Relaxed structures from a DFT study of Se on C's site at the coherent twin boundary on (111) in C (Fd-3m)

They can include metastable forms and reference structures, such as a clean host or a free molecule. Learned potentials proposed many of the starting structures, and made any amorphous part.

A guest at one site (C431Se), relaxed in r2SCAN:
432
Lattice="7.5515 -4.3599 0 0 8.7197 0 0 0 37.0507" pbc="T T T"
C 3.774 -2.162 1.489
C 6.291 -2.161 1.487
C 0.001 0.02 1.485
C 2.516 0.019 1.489
C 5.031 0.02 1.485
C 7.549 0.019 1.488
C 1.258 2.199 1.49
C 3.774 2.199 1.49
C 6.293 2.199 1.487
C 2.516 4.379 1.488
C 5.034 4.379 1.488
C 1.258 6.558 1.489
C 5.033 -2.887 2.002
C 7.551 -2.887 1.999
C 1.258 -0.708 2.001
C 3.774 -0.708 2.001
C 6.286 -0.705 1.996
C 2.516 1.472 2.004
C 5.033 1.473 1.999
C 7.55 1.473 2.002
C 1.257 3.654 2.001
C 3.775 3.654 2.001
C 6.297 3.655 1.996
C 2.516 5.832 2.002
C 5.033 -2.885 3.542
C 7.548 -2.883 3.537
C 1.259 -0.707 3.541
C 3.773 -0.707 3.541
C 6.283 -0.701 3.53
C 2.516 1.473 3.546
C 5.035 1.477 3.537
C 7.55 1.475 3.542
C 1.254 3.657 3.539
C 3.777 3.657 3.539
C 6.3 3.659 3.53
C 2.516 5.833 3.542
C 7.534 -1.422 4.035
C 5.05 2.938 4.035
C 6.295 -3.609 4.051
C 2.516 -1.435 4.055
C 5.028 -1.431 4.054
C 1.255 0.746 4.056
C 3.776 0.746 4.056
C 6.288 0.751 4.051
C 2.516 2.929 4.056
C 1.257 5.108 4.057
C 3.775 5.108 4.057
C 0.003 7.288 4.054
C 6.293 -3.607 5.593
C 2.516 -1.435 5.595
C 5.025 -1.433 5.598
C 7.521 -1.415 5.557
C 1.246 0.747 5.598
C 3.786 0.747 5.598
C 6.291 0.753 5.593
C 2.516 2.934 5.595
C 5.062 2.945 5.557
C 1.255 5.109 5.6
C 3.776 5.109 5.6
C 0.007 7.286 5.598
C 7.549 -4.342 6.117
C 3.771 -2.161 6.119
C 6.274 -2.155 6.107
C 2.516 0.017 6.117
C 5.034 0.018 6.117
C 7.537 0.032 6.104
C 1.198 2.214 6.064
C 3.834 2.214 6.064
C 6.309 2.205 6.107
C 2.516 4.38 6.113
C 5.047 4.392 6.104
C 1.261 6.559 6.119
C 0.988 2.285 7.529
C 4.044 2.285 7.529
C 2.516 -0.076 7.646
C 7.549 -4.346 7.667
C 3.77 -2.177 7.672
C 6.241 -2.158 7.668
C 5.035 0.014 7.667
C 7.515 0.052 7.655
C 6.342 2.202 7.668
C 2.516 4.362 7.652
C 5.069 4.412 7.655
C 1.261 6.542 7.672
C 5.021 -2.884 8.185
C 7.473 -2.89 8.171
C 1.262 -0.729 8.197
C 3.77 -0.729 8.196
C 6.276 -0.709 8.187
C 5.111 1.47 8.171
C 1.188 3.677 8.158
C 3.844 3.677 8.158
C 6.307 3.651 8.187
C 0.011 5.836 8.185
C 2.516 5.815 8.187
Se 2.516 1.759 8.339
C 1.258 3.602 9.747
C 3.774 3.602 9.747
C 7.538 -2.92 9.774
C 3.774 -0.748 9.785
C 6.288 -0.737 9.765
C 5.045 1.44 9.774
C 6.295 3.623 9.765
C 0.002 5.799 9.766
C 2.516 5.796 9.76
C 5.029 5.799 9.766
C 1.257 7.972 9.785
C 2.516 1.339 10.087
C 6.285 -2.193 10.289
C 5.036 -0.017 10.288
C 7.546 -0.02 10.286
C 6.298 2.167 10.289
C 2.516 4.334 10.263
C 5.037 4.34 10.286
C 7.547 4.343 10.288
C 1.256 6.517 10.289
C 3.775 6.517 10.289
C 2.516 -0.082 10.391
C 1.235 2.147 10.361
C 3.796 2.147 10.361
C 6.288 -2.198 11.837
C 5.035 -0.021 11.839
C 7.548 -0.021 11.834
C 6.296 2.162 11.837
C 2.516 4.335 11.823
C 5.036 4.339 11.834
C 7.548 4.339 11.839
C 1.258 6.512 11.84
C 3.774 6.512 11.84
C 2.516 -0.068 11.901
C 1.236 2.163 11.877
C 3.796 2.163 11.877
C 1.256 5.061 12.346
C 3.775 5.061 12.346
C 5.032 -1.476 12.351
C 7.539 -1.47 12.368
C 1.251 0.695 12.376
C 3.78 0.695 12.376
C 6.293 0.707 12.351
C 2.516 2.888 12.362
C 5.044 2.89 12.368
C 6.29 5.067 12.351
C 0 7.244 12.351
C 2.516 7.221 12.386
C 5.032 -1.475 13.895
C 7.543 -1.471 13.903
C 1.253 0.701 13.906
C 3.778 0.701 13.906
C 6.292 0.706 13.895
C 2.516 2.888 13.899
C 5.04 2.889 13.903
C 1.258 5.062 13.893
C 3.774 5.062 13.893
C 6.291 5.066 13.895
C 0 7.245 13.895
C 2.516 7.229 13.913
C 7.547 -2.927 14.413
C 3.775 -0.753 14.417
C 6.289 -0.746 14.412
C 2.516 1.431 14.412
C 5.036 1.433 14.413
C 1.255 3.613 14.411
C 3.776 3.613 14.411
C 6.294 3.614 14.412
C -0.001 5.792 14.407
C 2.516 5.784 14.416
C 5.032 5.792 14.407
C 1.257 7.967 14.417
C 7.551 1.434 15.948
C 1.257 3.614 15.95
C 3.775 3.614 15.95
C 5.033 5.794 15.948
C 7.549 -2.925 15.951
C 3.775 -0.748 15.952
C 6.29 -0.745 15.95
C 2.516 1.434 15.95
C 5.035 1.435 15.951
C 6.293 3.615 15.95
C 2.516 5.789 15.953
C 1.257 7.972 15.952
C 6.29 -2.198 16.462
C 2.516 -0.019 16.463
C 5.033 -0.018 16.464
C 7.55 -0.018 16.462
C 1.257 2.162 16.462
C 3.775 2.162 16.462
C 6.293 2.162 16.462
C 2.516 4.34 16.465
C 5.034 4.342 16.462
C 7.55 4.342 16.464
C 1.257 6.519 16.464
C 3.774 6.519 16.464
C 6.291 -2.196 18.001
C 2.516 -0.016 18.001
C 5.033 -0.016 18.002
C 7.55 -0.016 18.001
C 1.257 2.164 18.001
C 3.775 2.164 18.001
C 6.292 2.164 18.001
C 2.516 4.343 18.002
C 5.033 4.344 18.001
C 7.55 4.344 18.002
C 1.257 6.523 18.002
C 3.775 6.523 18.002
C 5.033 -1.469 18.514
C 7.55 -1.468 18.513
C 1.257 0.711 18.514
C 3.774 0.711 18.514
C 6.292 0.712 18.514
C 2.516 2.891 18.514
C 5.033 2.891 18.513
C 7.55 2.891 18.514
C 1.257 5.071 18.514
C 3.775 5.071 18.514
C 6.292 5.071 18.514
C 2.516 7.251 18.514
C 5.033 -1.466 20.052
C 7.55 -1.466 20.052
C 1.257 0.714 20.052
C 3.774 0.714 20.052
C 6.292 0.714 20.052
C 2.516 2.894 20.052
C 5.033 2.894 20.052
C 7.55 2.894 20.052
C 1.257 5.074 20.052
C 3.775 5.074 20.052
C 6.292 5.074 20.052
C 2.516 7.254 20.052
C 7.55 -2.918 20.565
C 3.774 -0.739 20.565
C 6.292 -0.738 20.565
C 2.516 1.441 20.565
C 5.033 1.441 20.565
C 7.55 1.441 20.565
C 1.257 3.621 20.565
C 3.774 3.621 20.565
C 6.292 3.621 20.565
C 2.516 5.801 20.565
C 5.033 5.801 20.565
C 1.257 7.981 20.565
C 7.55 -2.916 22.103
C 3.774 -0.736 22.103
C 6.292 -0.736 22.103
C 2.516 1.444 22.103
C 5.033 1.444 22.103
C 7.55 1.444 22.103
C 1.257 3.624 22.103
C 3.774 3.624 22.103
C 6.292 3.624 22.103
C 2.516 5.804 22.103
C 5.033 5.804 22.103
C 1.257 7.984 22.103
C 6.292 -2.188 22.616
C 2.516 -0.008 22.616
C 5.033 -0.008 22.616
C 7.55 -0.008 22.616
C 1.257 2.171 22.616
C 3.774 2.171 22.616
C 6.292 2.172 22.616
C 2.516 4.351 22.616
C 5.033 4.351 22.616
C 7.55 4.351 22.616
C 1.257 6.531 22.616
C 3.774 6.531 22.616
C 6.292 -2.186 24.154
C 2.516 -0.006 24.154
C 5.033 -0.006 24.154
C 7.55 -0.006 24.154
C 1.257 2.174 24.154
C 3.774 2.174 24.154
C 6.292 2.174 24.154
C 2.516 4.354 24.154
C 5.033 4.354 24.154
C 7.55 4.354 24.154
C 1.257 6.534 24.154
C 3.774 6.534 24.154
C 5.033 -1.458 24.667
C 7.55 -1.458 24.667
C 1.257 0.722 24.667
C 3.774 0.722 24.667
C 6.292 0.722 24.667
C 2.516 2.902 24.667
C 5.033 2.902 24.667
C 7.55 2.902 24.667
C 1.257 5.082 24.667
C 3.774 5.082 24.667
C 6.292 5.082 24.667
C 2.516 7.261 24.667
C 5.033 -1.456 26.203
C 7.55 -1.456 26.203
C 1.257 0.724 26.203
C 3.774 0.724 26.203
C 6.292 0.724 26.203
C 2.516 2.904 26.203
C 5.033 2.904 26.203
C 7.55 2.904 26.203
C 1.257 5.084 26.203
C 3.774 5.084 26.203
C 6.292 5.084 26.203
C 2.516 7.264 26.203
C 7.55 -2.908 26.72
C 3.774 -0.728 26.72
C 6.292 -0.728 26.72
C 2.516 1.452 26.72
C 5.033 1.452 26.72
C 7.55 1.452 26.72
C 1.257 3.632 26.72
C 3.774 3.632 26.72
C 6.292 3.632 26.72
C 2.516 5.812 26.72
C 5.033 5.812 26.72
C 1.257 7.992 26.72
C 5.033 -2.905 28.282
C 7.55 -2.905 28.282
C 1.257 -0.725 28.282
C 3.774 -0.725 28.282
C 6.292 -0.725 28.282
C 2.516 1.455 28.282
C 5.033 1.455 28.282
C 7.55 1.455 28.282
C 1.257 3.635 28.282
C 3.774 3.635 28.282
C 6.292 3.635 28.282
C 2.516 5.815 28.282
C 6.292 -3.631 28.798
C 2.516 -1.451 28.798
C 5.033 -1.451 28.798
C 7.55 -1.451 28.798
C 1.257 0.729 28.798
C 3.774 0.729 28.798
C 6.292 0.729 28.798
C 2.516 2.909 28.798
C 5.033 2.909 28.798
C 7.55 2.909 28.798
C 1.257 5.089 28.798
C 3.774 5.089 28.798
C 6.292 -3.628 30.335
C 2.516 -1.448 30.335
C 5.033 -1.448 30.335
C 7.55 -1.448 30.335
C 1.257 0.732 30.335
C 3.774 0.732 30.335
C 6.292 0.732 30.335
C 2.516 2.912 30.335
C 5.033 2.912 30.335
C 7.55 2.912 30.335
C 1.257 5.092 30.335
C 3.774 5.092 30.335
C 7.55 -4.354 30.848
C 3.774 -2.174 30.848
C 6.292 -2.174 30.848
C 2.516 0.006 30.848
C 5.033 0.006 30.848
C 7.55 0.006 30.848
C 1.257 2.186 30.848
C 3.774 2.186 30.848
C 6.292 2.186 30.848
C 2.516 4.366 30.848
C 5.033 4.366 30.848
C 1.257 6.546 30.848
C 7.55 -4.351 32.386
C 3.774 -2.171 32.386
C 6.292 -2.171 32.386
C 2.516 0.009 32.386
C 5.033 0.009 32.386
C 7.55 0.009 32.386
C 1.257 2.189 32.386
C 3.774 2.189 32.386
C 6.292 2.189 32.386
C 2.516 4.368 32.386
C 5.033 4.368 32.386
C 1.257 6.548 32.386
C 5.033 -2.897 32.899
C 7.55 -2.897 32.899
C 1.257 -0.717 32.899
C 3.774 -0.717 32.899
C 6.292 -0.717 32.899
C 2.516 1.463 32.898
C 5.033 1.463 32.899
C 7.55 1.463 32.899
C 1.257 3.643 32.899
C 3.774 3.643 32.899
C 6.292 3.643 32.899
C 2.516 5.823 32.899
C 5.033 -2.895 34.437
C 7.55 -2.894 34.437
C 1.257 -0.715 34.437
C 3.774 -0.715 34.437
C 6.292 -0.715 34.437
C 2.516 1.466 34.437
C 5.033 1.465 34.437
C 7.55 1.465 34.437
C 1.257 3.645 34.437
C 3.774 3.645 34.437
C 6.292 3.645 34.437
C 2.516 5.825 34.437
C 6.292 -3.62 34.949
C 2.516 -1.44 34.95
C 5.033 -1.441 34.949
C 7.55 -1.44 34.95
C 1.258 0.74 34.949
C 3.774 0.74 34.949
C 6.292 0.74 34.949
C 2.516 2.92 34.95
C 5.033 2.919 34.95
C 7.55 2.919 34.949
C 1.257 5.099 34.95
C 3.774 5.099 34.95
C 6.292 -3.618 36.487
C 2.516 -1.438 36.488
C 5.033 -1.438 36.488
C 7.55 -1.438 36.488
C 1.258 0.742 36.487
C 3.774 0.742 36.487
C 6.291 0.742 36.487
C 2.516 2.922 36.488
C 5.033 2.922 36.488
C 7.551 2.922 36.488
C 1.257 5.102 36.488
C 3.774 5.102 36.488
C 3.774 -2.164 37.001
C 6.291 -2.164 37
C 0 0.017 36.999
C 2.516 0.016 37.001
C 5.032 0.017 36.999
C 7.55 0.017 37
C 1.258 2.196 37.001
C 3.774 2.196 37.001
C 6.292 2.196 37
C 2.516 4.376 37.001
C 5.033 4.376 37
C 1.258 6.556 37.001

A guest at one site (C431Se), relaxed in r2SCAN:
432
Lattice="7.5515 -4.3599 0 0 8.7197 0 0 0 37.0507" pbc="T T T"
C 6.308 -2.189 1.49
C 0.017 -0.008 1.486
C 2.533 -0.01 1.49
C 5.05 -0.01 1.489
C 1.274 2.17 1.49
C 3.791 2.17 1.49
C 6.309 2.171 1.489
C 0.015 4.35 1.49
C 2.532 4.348 1.486
C 5.051 4.351 1.488
C 1.274 6.529 1.488
C 3.791 6.529 1.489
C 5.051 -2.917 2.003
C 1.275 -0.737 2
C 3.793 -0.737 2.002
C 6.308 -0.736 2.003
C 0.016 1.444 2.002
C 2.533 1.443 2.005
C 5.051 1.443 2.002
C 1.274 3.622 2.002
C 3.792 3.623 2
C 6.314 3.626 1.997
C 0.016 5.803 2.003
C 2.533 5.797 1.997
C 5.052 -2.918 3.543
C 3.794 -0.741 3.54
C 6.309 -0.737 3.543
C 0.017 1.444 3.542
C 2.534 1.443 3.547
C 5.055 1.444 3.54
C 1.274 3.622 3.542
C 3.797 3.623 3.538
C 6.319 3.628 3.531
C 0.018 5.802 3.543
C 2.534 5.792 3.531
C 1.277 7.979 3.538
C 5.069 2.905 4.036
C 2.535 7.236 4.036
C 6.313 -3.641 4.055
C 5.052 -1.465 4.058
C 1.274 0.715 4.057
C 3.794 0.715 4.057
C 6.311 0.716 4.058
C 0.015 2.897 4.056
C 2.534 2.898 4.057
C 1.274 5.071 4.055
C 3.794 5.071 4.052
C 0.022 7.257 4.052
C 6.313 -3.637 5.599
C 5.052 -1.466 5.601
C 1.269 0.706 5.599
C 3.798 0.713 5.596
C 6.312 0.717 5.601
C 0.015 2.897 5.596
C 2.54 2.906 5.599
C 5.082 2.912 5.558
C 1.271 5.069 5.599
C 3.797 5.072 5.594
C 2.535 7.221 5.558
C 0.022 7.254 5.594
C 6.311 -2.187 6.12
C 2.516 -0.069 6.065
C 5.051 -0.01 6.114
C 1.273 2.171 6.118
C 3.835 2.214 6.065
C 6.327 2.175 6.105
C 0.014 4.347 6.12
C 2.532 4.351 6.118
C 5.064 4.362 6.108
C 1.271 6.512 6.108
C 3.796 6.511 6.105
C 0.014 8.71 6.118
C 2.473 -0.286 7.53
C 4.001 2.36 7.53
C 1.192 2.217 7.647
C 6.296 -2.178 7.673
C 5.035 -0.002 7.653
C 6.355 2.184 7.656
C -0.001 4.355 7.673
C 2.529 4.354 7.668
C 5.078 4.392 7.669
C 1.252 6.484 7.669
C 3.802 6.483 7.656
C 0.01 8.711 7.668
C 5.059 -2.908 8.186
C 3.778 -0.809 8.158
C 6.293 -0.728 8.187
C 0 1.458 8.197
C 5.106 1.491 8.158
C 1.254 3.63 8.197
C 6.315 3.637 8.188
C 3.828 3.692 8.172
C 0.013 5.791 8.186
C 2.524 5.791 8.188
C 1.233 7.917 8.172
Se 2.782 1.3 8.34
C 3.749 -0.711 9.748
C 5.007 1.468 9.748
C 5.023 -2.897 9.767
C 7.532 -2.896 9.786
C 6.277 -0.718 9.761
C 7.537 1.457 9.767
C 1.239 3.643 9.786
C 3.77 3.65 9.775
C 6.285 3.641 9.766
C 2.506 5.815 9.766
C 1.24 7.988 9.775
C 2.418 1.51 10.088
C 6.272 -2.17 10.29
C 5.011 0.012 10.264
C 7.532 0.012 10.29
C 6.277 2.193 10.287
C 2.503 4.371 10.289
C 5.025 4.371 10.289
C 7.534 4.365 10.289
C 1.243 6.541 10.289
C 3.756 6.546 10.287
C 2.477 -0.003 10.362
C 1.187 2.22 10.392
C 3.758 2.215 10.362
C 6.269 -2.167 11.841
C 5.012 0.012 11.824
C 7.527 0.013 11.841
C 6.275 2.192 11.835
C 2.499 4.372 11.84
C 5.02 4.372 11.838
C 7.532 4.368 11.84
C 1.24 6.545 11.838
C 3.756 6.548 11.835
C 2.491 -0.011 11.877
C 1.199 2.214 11.902
C 3.771 2.206 11.877
C 5.011 -1.442 12.347
C 6.27 0.74 12.347
C 6.273 -3.621 12.352
C 7.511 -1.431 12.387
C 1.227 0.737 12.377
C 3.759 0.736 12.363
C 2.492 2.927 12.377
C 5.025 2.924 12.369
C 7.533 2.915 12.351
C 1.238 5.096 12.352
C 3.759 5.097 12.351
C 2.496 7.265 12.369
C 6.274 -3.622 13.896
C 5.013 -1.441 13.894
C 7.519 -1.435 13.914
C 1.234 0.735 13.907
C 3.759 0.736 13.9
C 6.271 0.738 13.894
C 2.496 2.922 13.907
C 5.022 2.921 13.904
C 7.533 2.916 13.895
C 1.239 5.096 13.896
C 3.758 5.096 13.896
C 2.498 7.269 13.904
C 5.015 -2.896 14.407
C 7.528 -2.895 14.417
C 3.757 -0.719 14.411
C 6.267 -0.713 14.417
C 2.498 1.464 14.413
C 5.017 1.465 14.411
C 7.532 1.463 14.407
C 1.236 3.646 14.417
C 3.759 3.646 14.414
C 6.277 3.645 14.413
C 2.498 5.82 14.413
C 1.239 8 14.414
C 5.017 -2.897 15.949
C 7.534 1.462 15.949
C 7.532 -2.897 15.953
C 3.758 -0.718 15.951
C 6.271 -0.715 15.954
C 2.5 1.462 15.951
C 5.018 1.463 15.951
C 1.24 3.644 15.953
C 3.76 3.643 15.952
C 6.278 3.643 15.951
C 2.5 5.82 15.951
C 1.241 8.001 15.952
C 7.535 -4.351 16.465
C 6.275 -2.17 16.465
C 2.5 0.008 16.463
C 5.016 0.01 16.466
C 7.533 0.01 16.465
C 1.241 2.189 16.464
C 3.76 2.189 16.463
C 6.277 2.189 16.463
C 2.501 4.368 16.465
C 5.019 4.369 16.463
C 1.242 6.547 16.463
C 3.759 6.548 16.463
C 7.537 -4.352 18.003
C 6.277 -2.172 18.003
C 2.503 0.007 18.002
C 5.019 0.008 18.003
C 7.536 0.008 18.003
C 1.244 2.188 18.002
C 3.761 2.188 18.002
C 6.279 2.188 18.002
C 2.503 4.367 18.003
C 5.02 4.368 18.002
C 1.244 6.547 18.002
C 3.761 6.547 18.002
C 6.279 -3.626 18.515
C 5.02 -1.446 18.515
C 7.537 -1.446 18.515
C 1.245 0.734 18.515
C 3.761 0.734 18.515
C 6.279 0.734 18.515
C 2.503 2.914 18.515
C 5.021 2.914 18.514
C 7.538 2.914 18.515
C 1.245 5.094 18.515
C 3.762 5.094 18.515
C 2.503 7.273 18.514
C 6.281 -3.627 20.053
C 5.022 -1.447 20.053
C 7.54 -1.447 20.053
C 1.247 0.732 20.053
C 3.764 0.733 20.053
C 6.281 0.733 20.053
C 2.506 2.912 20.053
C 5.023 2.912 20.053
C 7.54 2.912 20.053
C 1.247 5.092 20.053
C 3.764 5.092 20.053
C 2.505 7.272 20.053
C 7.541 -2.901 20.566
C 3.765 -0.721 20.566
C 6.282 -0.721 20.566
C 2.506 1.459 20.566
C 5.023 1.459 20.566
C 7.54 1.459 20.566
C 1.248 3.639 20.566
C 3.765 3.639 20.566
C 6.282 3.639 20.566
C 2.506 5.819 20.566
C 5.023 5.819 20.566
C 1.248 7.998 20.566
C 7.543 -2.902 22.104
C 3.767 -0.723 22.104
C 6.284 -0.723 22.104
C 2.508 1.457 22.104
C 5.026 1.457 22.104
C 7.543 1.457 22.104
C 1.25 3.637 22.104
C 3.767 3.637 22.104
C 6.284 3.637 22.104
C 2.508 5.817 22.104
C 5.026 5.817 22.104
C 1.25 7.997 22.104
C 6.285 -2.176 22.617
C 2.509 0.004 22.617
C 5.026 0.004 22.617
C 7.543 0.004 22.617
C 1.251 2.184 22.617
C 3.768 2.184 22.617
C 6.285 2.184 22.617
C 2.509 4.364 22.617
C 5.026 4.364 22.617
C 7.543 4.364 22.617
C 1.251 6.543 22.617
C 3.768 6.543 22.617
C 6.287 -2.178 24.155
C 2.511 0.002 24.155
C 5.029 0.002 24.155
C 7.546 0.002 24.155
C 1.253 2.182 24.155
C 3.77 2.182 24.155
C 6.287 2.182 24.155
C 2.511 4.362 24.155
C 5.029 4.362 24.155
C 7.546 4.362 24.155
C 1.253 6.542 24.155
C 3.77 6.542 24.155
C 5.029 -1.451 24.667
C 7.546 -1.451 24.667
C 1.254 0.729 24.667
C 3.771 0.729 24.667
C 6.288 0.729 24.667
C 2.512 2.909 24.667
C 5.029 2.909 24.667
C 7.546 2.909 24.667
C 1.254 5.088 24.667
C 3.771 5.088 24.667
C 6.288 5.088 24.667
C 2.512 7.268 24.667
C 5.032 -1.453 26.204
C 7.549 -1.453 26.204
C 1.256 0.727 26.204
C 3.773 0.727 26.204
C 6.29 0.727 26.204
C 2.514 2.907 26.204
C 5.032 2.907 26.204
C 7.549 2.907 26.204
C 1.256 5.087 26.204
C 3.773 5.087 26.204
C 6.29 5.087 26.204
C 2.514 7.267 26.204
C 7.549 -2.906 26.721
C 3.774 -0.726 26.721
C 6.291 -0.726 26.721
C 2.515 1.454 26.721
C 5.032 1.454 26.721
C 7.549 1.454 26.721
C 1.257 3.633 26.721
C 3.774 3.633 26.721
C 6.291 3.633 26.721
C 2.515 5.813 26.721
C 5.032 5.813 26.721
C 1.257 7.993 26.721
C 3.776 -0.728 28.283
C 6.294 -0.728 28.283
C 0.001 1.452 28.283
C 2.518 1.452 28.283
C 5.035 1.452 28.283
C 1.259 3.632 28.283
C 3.776 3.632 28.283
C 6.294 3.632 28.283
C 0.001 5.812 28.283
C 2.518 5.812 28.283
C 5.035 5.812 28.283
C 1.259 7.992 28.283
C 5.036 -1.455 28.799
C 1.26 0.725 28.799
C 3.777 0.725 28.799
C 6.294 0.725 28.799
C 0.001 2.905 28.799
C 2.519 2.905 28.799
C 5.036 2.905 28.799
C 1.26 5.085 28.799
C 3.777 5.085 28.799
C 6.294 5.085 28.799
C 0.001 7.265 28.799
C 2.519 7.265 28.799
C 5.038 -1.456 30.336
C 1.262 0.724 30.336
C 3.779 0.724 30.336
C 6.297 0.724 30.336
C 0.004 2.904 30.336
C 2.521 2.904 30.336
C 5.038 2.904 30.336
C 1.262 5.083 30.336
C 3.779 5.083 30.336
C 6.297 5.083 30.336
C 0.004 7.263 30.336
C 2.521 7.263 30.336
C 6.297 -2.183 30.849
C 2.522 -0.004 30.849
C 5.039 -0.003 30.849
C 1.263 2.176 30.849
C 3.78 2.176 30.849
C 6.297 2.176 30.849
C 0.004 4.356 30.849
C 2.522 4.356 30.849
C 5.039 4.356 30.849
C 1.263 6.536 30.849
C 3.78 6.536 30.849
C 0.004 8.716 30.849
C 6.3 -2.185 32.387
C 2.524 -0.005 32.387
C 5.041 -0.005 32.387
C 1.265 2.175 32.387
C 3.782 2.175 32.387
C 6.3 2.175 32.387
C 0.007 4.355 32.387
C 2.524 4.355 32.387
C 5.041 4.355 32.387
C 1.265 6.535 32.387
C 3.782 6.535 32.387
C 0.007 8.715 32.387
C 3.783 -0.732 32.9
C 6.3 -0.732 32.9
C 0.007 1.448 32.9
C 2.525 1.448 32.899
C 5.042 1.448 32.9
C 1.266 3.628 32.9
C 3.783 3.628 32.9
C 6.3 3.628 32.9
C 0.007 5.808 32.9
C 2.525 5.808 32.9
C 5.042 5.808 32.9
C 1.266 7.988 32.9
C 1.268 -0.733 34.438
C 3.785 -0.733 34.438
C 6.303 -0.733 34.438
C 0.01 1.447 34.438
C 2.527 1.447 34.437
C 5.044 1.447 34.438
C 1.268 3.627 34.438
C 3.785 3.627 34.438
C 6.303 3.627 34.438
C 0.01 5.807 34.438
C 2.527 5.807 34.438
C 5.044 5.807 34.438
C 6.303 -3.64 34.95
C 2.528 -1.46 34.951
C 5.045 -1.46 34.951
C 1.269 0.72 34.95
C 3.786 0.72 34.951
C 6.303 0.72 34.951
C 0.01 2.9 34.951
C 2.528 2.899 34.95
C 5.045 2.9 34.951
C 1.269 5.079 34.95
C 3.786 5.079 34.95
C 0.01 7.26 34.95
C 6.306 -3.641 36.488
C 5.047 -1.462 36.489
C 1.272 0.719 36.488
C 3.789 0.718 36.489
C 6.306 0.718 36.489
C 0.013 2.898 36.489
C 2.53 2.898 36.488
C 5.047 2.898 36.489
C 1.271 5.078 36.488
C 3.788 5.078 36.488
C 0.013 7.258 36.488
C 2.53 7.258 36.489
C 6.306 -2.188 37.002
C 0.014 -0.008 37
C 2.531 -0.008 37.002
C 5.048 -0.009 37.001
C 1.272 2.171 37.002
C 3.789 2.171 37.002
C 6.307 2.171 37.001
C 2.53 4.35 37
C 0.013 4.351 37.002
C 5.048 4.352 37.001
C 1.272 6.531 37.001
C 3.789 6.531 37.001
